Relaxed surfaces of Zr6ZnGa (Fm-3m)

Miller indices refer to the conventional cell with roughly a = 8.8 Å. A slab's termination, or an adsorbate's site, needn't be the most stable one. Unless it was free, the lattice is the bulk crystal's, which may come from another functional.

A (100) slab (2 Ga, 2 Zn and 12 Zr atoms), relaxed in r2SCAN with the first 8 atoms held:
16
Lattice="6.1414 0 0 0 6.1414 0 0 0 21.5139" pbc="T T F"
Zr 1.53 1.53 6.365
Zr 4.611 1.53 6.365
Zr 1.53 4.611 6.365
Zr 4.611 4.611 6.365
Ga 0 0 8.421
Zr 3.071 0 8.421
Zr 0 3.071 8.421
Zn 3.071 3.071 8.421
Zr 1.531 1.531 10.682
Zr 4.61 1.531 10.682
Zr 1.531 4.61 10.682
Zr 4.61 4.61 10.682
Zn 0 0 12.617
Ga 3.071 3.071 12.612
Zr 3.071 0 12.8
Zr 0 3.071 12.8

A (100) slab with H added as an adsorbate (2 Ga, 1 H, 2 Zn and 12 Zr atoms), relaxed in r2SCAN with the first 8 atoms held:
17
Lattice="6.1414 0 0 0 6.1414 0 0 0 21.5139" pbc="T T F"
Zr 3.071 0 6.304
Zr 0 3.071 6.304
Zn 0 0 6.478
Ga 3.071 3.071 6.478
Zr 1.535 1.535 8.421
Zr 4.606 1.535 8.421
Zr 1.535 4.606 8.421
Zr 4.606 4.606 8.421
Zn 3.071 3.071 10.645
Ga 0 0 10.703
Zr 3.072 0 10.694
Zr 0 3.072 10.694
Zr 1.543 1.543 12.745
Zr 4.599 1.543 12.746
Zr 1.543 4.599 12.746
Zr 4.599 4.599 12.747
H 3.071 3.071 13.614

A (100) slab with H added as an adsorbate (2 Ga, 1 H, 2 Zn and 12 Zr atoms), relaxed in r2SCAN with the first 8 atoms held:
17
Lattice="6.1414 0 0 0 6.1414 0 0 0 21.5139" pbc="T T F"
Zr 3.071 0 6.304
Zr 0 3.071 6.304
Zn 0 0 6.478
Ga 3.071 3.071 6.478
Zr 1.535 1.535 8.421
Zr 4.606 1.535 8.421
Zr 1.535 4.606 8.421
Zr 4.606 4.606 8.421
Ga 0 0 10.633
Zr 3.07 0.001 10.691
Zr 0.001 3.07 10.691
Zn 3.071 3.071 10.713
Zr 1.519 1.519 12.742
Zr 4.623 1.519 12.741
Zr 1.519 4.623 12.741
Zr 4.622 4.622 12.739
H 6.14 6.14 13.651

A (100) slab with O added as an adsorbate (2 Ga, 1 O, 2 Zn and 12 Zr atoms), relaxed in r2SCAN with the first 8 atoms held:
17
Lattice="6.1414 0 0 0 6.1414 0 0 0 21.5139" pbc="T T F"
Zr 3.071 0 6.304
Zr 0 3.071 6.304
Zn 0 0 6.478
Ga 3.071 3.071 6.478
Zr 1.535 1.535 8.421
Zr 4.606 1.535 8.421
Zr 1.535 4.606 8.421
Zr 4.606 4.606 8.421
Zn 3.071 3.071 10.549
Zr 3.069 0.002 10.725
Zr 0.002 3.069 10.725
Ga 0.001 0.001 10.757
Zr 1.554 1.554 12.805
Zr 4.59 1.553 12.8
Zr 1.553 4.59 12.8
Zr 4.59 4.59 12.795
O 3.074 3.074 13.413

A (100) slab with O added as an adsorbate (2 Ga, 1 O, 2 Zn and 12 Zr atoms), relaxed in r2SCAN with the first 8 atoms held:
17
Lattice="6.1414 0 0 0 6.1414 0 0 0 21.5139" pbc="T T F"
Zr 3.071 0 6.304
Zr 0 3.071 6.304
Zn 0 0 6.478
Ga 3.071 3.071 6.478
Zr 1.535 1.535 8.421
Zr 4.606 1.535 8.421
Zr 1.535 4.606 8.421
Zr 4.606 4.606 8.421
Ga 0 0 10.545
Zr 3.071 0 10.743
Zr 0 3.073 10.743
Zn 3.071 3.072 10.778
Zr 1.513 1.515 12.818
Zr 4.628 1.515 12.818
Zr 1.513 4.63 12.824
Zr 4.628 4.63 12.824
O 0 0.003 13.455

A (100) slab (2 Ga, 2 Zn and 12 Zr atoms), relaxed in r2SCAN with the first 8 atoms held:
16
Lattice="6.1414 0 0 0 6.1414 0 0 0 21.5139" pbc="T T F"
Zr 3.071 0 6.304
Zr 0 3.071 6.304
Zn 0 0 6.478
Ga 3.071 3.071 6.478
Zr 1.535 1.535 8.421
Zr 4.606 1.535 8.421
Zr 1.535 4.606 8.421
Zr 4.606 4.606 8.421
Ga 0 0 10.675
Zr 3.071 0 10.685
Zr 0 3.071 10.685
Zn 3.071 3.071 10.683
Zr 1.53 1.53 12.74
Zr 4.611 1.53 12.74
Zr 1.53 4.611 12.74
Zr 4.611 4.611 12.74
